Relaxed structures from a DFT study of the aqueous equilibrium [Ni(C6H5N3)(H2O)5]²⁺ ⇌ [Ni(C6H4N3)(H2O)5]⁺ + H⁺; ligand, in any protonation state: benzotriazole

They can include metastable forms and fragments. Learned potentials proposed many of the starting structures.

A dissolved species (6 C, 15 H, 3 N, 1 Ni and 5 O atoms, charge +2, triplet), relaxed in B3LYP-D4 in a continuum of water:
30
pbc="F F F"
Ni 1.032 -1.186 0.777
C -1.994 0.939 -1.359
C -2.559 2.099 -1.914
C -1.85 3.273 -1.711
C -0.627 3.301 -0.986
C -0.072 2.156 -0.439
C -0.783 0.956 -0.636
N -0.536 -0.34 -0.247
N -1.487 -1.115 -0.679
N -2.363 -0.375 -1.341
H -3.496 2.071 -2.471
H -2.24 4.208 -2.119
H -0.113 4.257 -0.861
H 0.865 2.175 0.116
O 1.269 0.445 2.067
O 0.904 -2.853 -0.49
O 2.464 -0.349 -0.508
O -0.223 -2.137 2.17
O 2.637 -2.068 1.801
H 2.263 -0.483 -1.448
H 1.151 -3.693 -0.069
H 3.414 -2.238 1.244
H -0.534 -1.537 2.868
H 1.658 0.188 2.918
H 2.551 0.613 -0.402
H -1.03 -2.519 1.786
H -3.185 -0.816 -1.756
H 2.426 -2.92 2.218
H -0.002 -2.983 -0.818
H 0.457 0.93 2.288

A dissolved species (6 C, 15 H, 3 N, 1 Ni and 5 O atoms, charge +2, triplet), relaxed in B3LYP-D4 in a continuum of water:
30
pbc="F F F"
Ni -1.01 -1.047 0.92
C 0.924 2.195 -1.067
C 1.908 2.749 -1.902
C 2.833 1.855 -2.419
C 2.788 0.465 -2.122
C 1.816 -0.079 -1.298
C 0.87 0.818 -0.766
N -0.209 0.637 0.067
N -0.794 1.78 0.281
N -0.136 2.718 -0.382
H 1.937 3.816 -2.125
H 3.623 2.227 -3.076
H 3.546 -0.189 -2.56
H 1.783 -1.143 -1.068
O -1.841 -2.743 1.83
O -1.015 -0.113 2.806
O 0.861 -1.906 1.316
O -2.933 -0.329 0.469
O -1.056 -2.117 -0.883
H -0.452 3.687 -0.332
H -2.319 -3.314 1.206
H -2.469 -2.565 2.549
H -1.687 -0.454 3.419
H -1.175 0.844 2.764
H 0.832 -2.496 2.088
H 1.574 -1.274 1.503
H -3.62 -0.644 1.079
H -2.977 0.642 0.511
H -1.423 -1.611 -1.626
H -0.178 -2.407 -1.181

A dissolved species (6 C, 15 H, 3 N, 1 Ni and 5 O atoms, charge +2, triplet), relaxed in B3LYP-D4 in a continuum of water:
30
pbc="F F F"
Ni -0.95 -0.988 1.034
C 0.904 2.264 -1.012
C 1.861 2.816 -1.879
C 2.732 1.913 -2.47
C 2.66 0.516 -2.215
C 1.715 -0.026 -1.359
C 0.823 0.88 -0.752
N -0.216 0.702 0.132
N -0.749 1.853 0.417
N -0.099 2.794 -0.251
H 1.912 3.888 -2.07
H 3.499 2.283 -3.154
H 3.375 -0.145 -2.71
H 1.658 -1.096 -1.163
O -1.692 -2.672 2.046
O -1.19 0.089 2.817
O 0.979 -1.534 1.663
O -2.94 -0.551 0.515
O -0.742 -2.161 -0.691
H -0.38 3.77 -0.15
H -1.163 -3.478 1.932
H -2.594 -2.915 1.781
H -1.919 -0.232 3.372
H -1.38 1.029 2.657
H 1.451 -2.08 1.013
H 0.984 -2.054 2.483
H -3.118 -0.657 -0.434
H -3.209 0.359 0.724
H -1.392 -2.881 -0.741
H -0.82 -1.685 -1.534

A dissolved species (6 C, 15 H, 3 N, 1 Ni and 5 O atoms, charge +2, triplet), relaxed in B3LYP-D4 in a continuum of water:
30
pbc="F F F"
Ni -1.08 -0.401 1.262
C 1.418 -0.347 -2.204
C 2.337 0.247 -3.085
C 2.742 1.532 -2.759
C 2.258 2.206 -1.604
C 1.351 1.619 -0.738
C 0.93 0.313 -1.056
N 0.063 -0.559 -0.437
N -0.001 -1.667 -1.115
N 0.795 -1.561 -2.168
H 2.704 -0.277 -3.968
H 3.456 2.046 -3.406
H 2.615 3.218 -1.4
H 0.977 2.137 0.145
O -1.617 1.578 0.828
O 0.528 0.213 2.454
O -0.673 -2.395 1.799
O -2.763 -1.042 0.181
O -2.245 -0.284 3.005
H 0.873 -2.341 -2.821
H -1.654 2.165 1.601
H -2.495 1.639 0.417
H 1.207 0.765 2.034
H 0.247 0.705 3.243
H 0.145 -2.479 2.316
H -0.54 -2.965 1.023
H -3.427 -1.485 0.734
H -2.561 -1.673 -0.531
H -3.057 0.241 2.911
H -2.533 -1.149 3.34

A dissolved species (6 C, 15 H, 3 N, 1 Ni and 5 O atoms, charge +2, triplet), relaxed in B3LYP-D4 in a continuum of water:
30
pbc="F F F"
Ni 0.249 -1.966 0.471
C -0.704 1.877 -1.019
C -1.277 2.884 -1.813
C -0.921 4.183 -1.487
C -0.03 4.483 -0.417
C 0.534 3.489 0.364
C 0.183 2.161 0.048
N 0.557 0.973 0.614
N -0.038 0.021 -0.033
N -0.795 0.519 -1.011
H -1.959 2.653 -2.632
H -1.336 5.009 -2.069
H 0.209 5.529 -0.213
H 1.217 3.711 1.185
O 0.586 -3.924 1.106
O -1.03 -2.728 -0.992
O -1.395 -1.903 1.765
O 1.576 -1.272 1.935
O 1.801 -2.106 -0.93
H -1.962 -2.473 -0.897
H -1.457 -1.099 2.307
H 1.309 -1.492 2.843
H 2.334 -2.912 -0.827
H 0.424 -4.593 0.42
H -0.791 -2.512 -1.909
H -1.331 -0.105 -1.615
H 1.486 -4.098 1.43
H 2.439 -1.374 -0.898
H -1.401 -2.639 2.4
H 1.523 -0.294 1.873

A dissolved species with 12 outer waters (6 C, 39 H, 3 N, 1 Ni and 17 O atoms, charge +2, triplet), relaxed in B3LYP-D4 in a continuum of water:
66
pbc="F F F"
Ni 0.152 -0.471 0.261
C 1.584 2.688 -2.271
C 2.273 3.19 -3.388
C 2.925 2.251 -4.17
C 2.9 0.862 -3.86
C 2.219 0.368 -2.759
C 1.549 1.311 -1.955
N 0.792 1.181 -0.815
N 0.387 2.359 -0.443
N 0.843 3.271 -1.286
H 2.29 4.256 -3.618
H 3.478 2.582 -5.052
H 3.435 0.17 -4.513
H 2.201 -0.694 -2.521
O -0.62 -1.939 1.567
O 0.683 0.523 2.077
O 2.021 -1.407 0.187
O -1.874 0.169 0.167
O -0.237 -1.447 -1.547
H 0.602 4.266 -1.089
H -0.012 -2.629 1.93
H -1.42 -2.382 1.215
H -0.06 0.429 2.736
H 0.875 1.471 2.019
H 1.861 -2.364 -0.02
H 2.442 -1.406 1.074
H -2.042 0.537 -0.728
H -2.244 0.802 0.835
H -0.623 -2.356 -1.467
H -0.864 -0.908 -2.073
O -1.418 -0.097 3.594
H -1.392 -0.883 3.01
H -2.061 0.515 3.17
O -1.893 0.584 -2.554
H -2.679 0.513 -3.118
H -1.365 1.301 -2.941
O -2.824 1.782 2.114
H -2.245 2.584 2.025
H -3.741 2.095 2.093
O -0.954 3.688 1.687
H -0.531 3.114 1.009
H -0.362 3.608 2.474
O 1.432 -4.063 -0.134
H 1.376 -4.14 0.84
H 0.5 -4.082 -0.441
O 2.652 -1.24 2.882
H 2.03 -0.48 2.812
H 3.444 -0.913 3.333
O 1.26 -3.6 2.636
H 1.847 -2.852 2.893
H 1.063 -4.086 3.45
O -0.037 5.658 -0.147
H -0.767 6.133 -0.574
H -0.453 5.156 0.589
O -1.209 -3.924 -1.118
H -1.533 -4.442 -1.892
H -1.998 -3.599 -0.639
O -3.041 -2.372 0.301
H -3.826 -2.428 0.865
H -2.833 -1.414 0.211
O 0.655 3.337 3.903
H 0.55 2.425 4.218
H 1.605 3.422 3.721
O -1.993 -5.41 -3.304
H -2.937 -5.634 -3.318
H -1.843 -4.941 -4.14

A dissolved species with 12 outer waters (6 C, 39 H, 3 N, 1 Ni and 17 O atoms, charge +2, triplet), relaxed in B3LYP-D4 in a continuum of water:
66
pbc="F F F"
Ni -0.2 -0.476 -0.319
C -0.352 3.641 -1.311
C -0.422 4.806 -2.096
C -0.106 5.99 -1.45
C 0.266 6.03 -0.075
C 0.332 4.884 0.698
C 0.016 3.67 0.054
N -0.01 2.385 0.518
N -0.366 1.611 -0.468
N -0.576 2.325 -1.57
H -0.707 4.773 -3.148
H -0.141 6.927 -2.009
H 0.502 6.997 0.374
H 0.615 4.908 1.752
O 0.186 -2.525 -0.102
O -1.68 -0.723 -1.766
O -1.719 -0.665 1.128
O 1.245 -0.081 1.195
O 1.273 -0.415 -1.828
H -2.381 -1.346 -1.493
H -1.72 0.105 1.755
H 0.993 -0.423 2.102
H 1.883 -1.18 -1.686
H -0.431 -3.105 -0.625
H -1.339 -1.021 -2.637
H -0.858 1.896 -2.487
H 1.103 -2.739 -0.386
H 1.855 0.388 -1.747
H -1.479 -1.439 1.697
H 1.201 0.89 1.289
O -1.264 1.315 2.936
H -0.634 0.684 3.349
H -0.725 1.806 2.282
O 2.806 -2.511 -0.99
H 3.375 -3.084 -1.525
H 3.399 -1.919 -0.47
O -3.275 -4.174 1.858
H -3.204 -5.063 1.478
H -3.477 -3.587 1.097
O 3.029 1.581 -1.391
H 2.656 2.336 -0.911
H 3.484 1.041 -0.707
O -0.889 -2.941 2.442
H -0.369 -3.037 1.616
H -1.708 -3.477 2.303
O -0.203 -0.959 -4.049
H 0.524 -0.809 -3.399
H 0.107 -1.626 -4.679
O -1.675 -4.052 -1.297
H -1.683 -3.995 -2.265
H -2.448 -3.525 -1.006
O -1.215 1.581 -4.124
H -2.171 1.553 -4.282
H -0.902 0.658 -4.265
O -3.554 -2.236 -0.193
H -4.469 -1.956 -0.347
H -3.137 -1.541 0.366
O 3.846 -0.408 0.414
H 2.961 -0.325 0.845
H 4.498 -0.385 1.131
O 0.438 -0.819 3.619
H -0.055 -1.649 3.444
H 1.092 -1.012 4.331
O 2.248 -1.313 5.632
H 3.064 -1.743 5.331
H 2.55 -0.499 6.066

A dissolved species (6 C, 14 H, 3 N, 1 Ni and 5 O atoms, charge +1, triplet), relaxed in B3LYP-D4 in a continuum of water:
29
pbc="F F F"
Ni 0.032 2.06 -0.118
C -0.652 -1.925 0.536
C -1.288 -3.091 1.017
C -0.706 -4.305 0.69
C 0.481 -4.382 -0.096
C 1.114 -3.248 -0.575
C 0.532 -2.002 -0.249
N 0.896 -0.725 -0.553
N -0.014 0.047 0.016
N -0.957 -0.605 0.675
H -2.197 -3.033 1.619
H -1.164 -5.233 1.041
H 0.896 -5.367 -0.323
H 2.023 -3.307 -1.177
O -1.213 2.107 -1.823
O -1.663 2.023 1.143
O 0.051 4.149 -0.224
O 1.715 1.783 -1.363
O 1.283 2.282 1.566
H -0.708 2.011 -2.648
H -1.854 1.377 -1.836
H -2.47 2.394 0.75
H -1.813 1.049 1.206
H -0.177 4.506 -1.097
H 0.906 4.55 0.005
H 2.539 2.157 -1.013
H 1.815 0.801 -1.3
H 1.816 1.49 1.749
H 0.778 2.439 2.38

A dissolved species (6 C, 14 H, 3 N, 1 Ni and 5 O atoms, charge +1, triplet), relaxed in B3LYP-D4 in a continuum of water:
29
pbc="F F F"
Ni 0.942 -1.495 1.083
C -0.579 1.13 -1.669
C -0.879 1.69 -2.931
C -1.603 2.87 -2.939
C -2.031 3.498 -1.732
C -1.744 2.961 -0.489
C -1.005 1.757 -0.465
N -0.566 0.984 0.567
N 0.074 -0.026 0.004
N 0.101 0.004 -1.316
H -0.552 1.21 -3.856
H -1.858 3.339 -3.893
H -2.6 4.429 -1.799
H -2.072 3.442 0.435
O 2.794 -0.491 1.219
O -0.791 -2.704 1.07
O 0.29 -0.421 2.779
O 1.843 -3.037 2.171
O 1.554 -2.286 -0.776
H -0.344 -0.895 3.341
H 1.192 -3.162 -0.983
H -1.477 -2.38 1.678
H 3.25 -0.441 0.362
H 1.214 -3.6 2.651
H -0.223 0.3 2.338
H 2.48 -2.734 2.838
H 1.111 -1.655 -1.392
H 2.698 0.432 1.506
H -1.22 -2.72 0.198

A dissolved species (6 C, 14 H, 3 N, 1 Ni and 5 O atoms, charge +1, triplet), relaxed in B3LYP-D4 in a continuum of water:
29
pbc="F F F"
Ni -1.142 -0.935 0.859
C 0.982 2.257 -0.995
C 2.032 2.844 -1.734
C 3.037 2.003 -2.184
C 3.012 0.606 -1.912
C 1.988 0.015 -1.188
C 0.959 0.864 -0.725
N -0.178 0.645 -0.005
N -0.789 1.827 0.144
N -0.134 2.807 -0.428
H 2.044 3.916 -1.94
H 3.869 2.414 -2.76
H 3.828 -0.017 -2.288
H 1.984 -1.056 -0.99
O -2.31 -2.436 1.771
O -2.625 0.452 1.452
O -0.102 -0.646 2.672
O -2.123 -1.393 -0.949
O 0.213 -2.476 0.419
H -2.795 -2.135 2.557
H -1.794 -3.204 2.065
H -2.218 1.263 1.037
H -3.471 0.316 0.996
H 0.183 0.274 2.798
H -0.624 -0.861 3.462
H -2.238 -0.616 -1.52
H -3.014 -1.76 -0.831
H 0.316 -2.642 -0.532
H 1.112 -2.324 0.752

A dissolved species (6 C, 14 H, 3 N, 1 Ni and 5 O atoms, charge +1, triplet), relaxed in B3LYP-D4 in a continuum of water:
29
pbc="F F F"
Ni 1.612 -0.542 0.05
C -1.913 1.843 -0.01
C -3.299 2.082 -0.121
C -4.117 0.983 -0.326
C -3.582 -0.333 -0.423
C -2.223 -0.583 -0.313
C -1.381 0.531 -0.102
N -0.032 0.666 0.046
N 0.222 1.97 0.21
N -0.866 2.702 0.184
H -3.704 3.094 -0.047
H -5.197 1.121 -0.419
H -4.267 -1.168 -0.588
H -1.828 -1.596 -0.39
O 0.679 -2.422 0.021
O 3.423 -1.62 -0.001
O 1.632 -0.596 -2.058
O 2.757 1.237 0.082
O 1.591 -0.68 2.156
H 2.474 -0.75 2.555
H 0.228 -2.617 -0.816
H 2.524 -0.616 -2.441
H 3.39 -2.476 0.457
H 3.306 1.321 0.878
H 1.198 0.175 -2.458
H 0.006 -2.544 0.709
H 4.182 -1.151 0.384
H 1.18 0.091 2.581
H 2.002 1.877 0.201

A dissolved species with 12 outer waters (6 C, 38 H, 3 N, 1 Ni and 17 O atoms, charge +1, triplet), relaxed in B3LYP-D4 in a continuum of water:
65
pbc="F F F"
Ni 0.093 -0.305 0.129
C -1.232 2.901 -2.248
C -1.53 3.684 -3.384
C -2.091 4.929 -3.154
C -2.356 5.403 -1.836
C -2.068 4.643 -0.714
C -1.499 3.372 -0.938
N -1.099 2.392 -0.078
N -0.629 1.406 -0.824
N -0.686 1.657 -2.124
H -1.326 3.32 -4.393
H -2.339 5.572 -4.002
H -2.798 6.395 -1.715
H -2.27 5.005 0.296
O 1.951 0.602 0.427
O -1.725 -1.386 -0.017
O -0.653 0.648 1.901
O 0.97 -1.864 1.246
O 0.51 -1.228 -1.683
H -1.421 0.123 2.245
H 0.876 -2.141 -1.71
H -2.255 -1.321 0.809
H 2.579 0.499 -0.328
H 0.51 -2.726 1.384
H -1.028 1.462 1.481
H 1.215 -1.568 2.159
H 0.982 -0.707 -2.366
H 1.89 1.563 0.637
H -2.263 -1.026 -0.767
O 1.517 -3.795 -1.686
H 1.852 -4.077 -2.55
H 2.298 -3.437 -1.189
O 3.577 0.028 -1.69
H 4.397 0.526 -1.831
H 2.974 0.28 -2.425
O 1.496 3.162 1.332
H 1.445 2.805 2.244
H 0.573 3.14 1.017
O -2.58 -1.096 2.582
H -3.406 -0.899 3.046
H -2.051 -1.705 3.169
O -2.869 -0.351 -2.256
H -2.127 0.241 -2.494
H -2.893 -1.017 -2.96
O -0.917 -2.684 3.974
H -0.103 -2.139 4.035
H -0.715 -3.331 3.263
O 1.52 0.639 -3.434
H 1.382 0.463 -4.376
H 0.685 1.072 -3.101
O 3.319 -2.42 -0.19
H 2.558 -2.176 0.385
H 3.476 -1.621 -0.733
O 1.144 1.556 3.691
H 0.393 1.254 3.117
H 0.733 1.96 4.47
O 1.488 -1.178 3.832
H 2.31 -1.496 4.235
H 1.494 -0.196 3.926
O -0.247 -4.297 1.801
H 0.391 -5.023 1.865
H -0.645 -4.359 0.891
O -1.145 -4.038 -0.721
H -0.255 -3.999 -1.129
H -1.376 -3.099 -0.541

A dissolved species with 12 outer waters (6 C, 38 H, 3 N, 1 Ni and 17 O atoms, charge +1, triplet), relaxed in B3LYP-D4 in a continuum of water:
65
pbc="F F F"
Ni 0.637 -0.862 -0.241
C -2.878 1.442 -0.956
C -4.145 1.655 -1.54
C -4.635 0.652 -2.359
C -3.895 -0.541 -2.602
C -2.65 -0.761 -2.035
C -2.14 0.256 -1.2
N -0.978 0.381 -0.497
N -1.014 1.551 0.127
N -2.125 2.213 -0.119
H -4.708 2.571 -1.349
H -5.612 0.771 -2.834
H -4.327 -1.302 -3.256
H -2.093 -1.675 -2.225
O -0.538 -2.604 0.082
O 2.383 -2.056 0.047
O 0.728 -1.313 -2.312
O 2.005 0.685 -0.591
O 0.425 -0.6 1.866
H 0.978 -1.177 2.449
H -0.777 -3.069 -0.756
H 1.661 -1.521 -2.563
H 2.136 -2.91 0.479
H 2.462 1.06 0.197
H 0.443 -0.548 -2.881
H -1.361 -2.362 0.563
H 3.008 -1.625 0.682
H 0.541 0.325 2.189
H 1.61 1.452 -1.064
O 3.147 1.683 1.701
H 2.252 1.972 2.025
H 3.704 2.475 1.664
O -0.687 -3.67 -2.428
H -0.074 -4.418 -2.497
H -0.135 -2.867 -2.584
O 1.317 -4.154 1.481
H 1.506 -3.622 2.284
H 0.506 -3.747 1.105
O -1.03 3.815 3.68
H -1.622 3.376 4.31
H -1.606 4.057 2.909
O 2.034 -2.207 3.372
H 2.047 -2.114 4.336
H 2.861 -1.784 3.037
O 3.315 -2.165 -2.528
H 3.176 -2.189 -1.552
H 3.986 -1.481 -2.671
O 3.955 -0.9 1.952
H 3.76 0.07 1.931
H 4.919 -0.988 1.959
O -0.027 0.805 -3.802
H -0.996 0.802 -3.835
H 0.205 1.557 -3.21
O 0.587 2.098 2.266
H 0.042 2.025 1.431
H 0.061 2.676 2.869
O 0.819 2.744 -2.009
H 1.343 3.487 -2.349
H 0.136 3.143 -1.446
O -2.245 -1.462 1.922
H -2.81 -0.777 1.533
H -1.37 -1.028 2.039
O -2.443 4.449 1.426
H -2.384 3.65 0.822
H -3.391 4.602 1.556
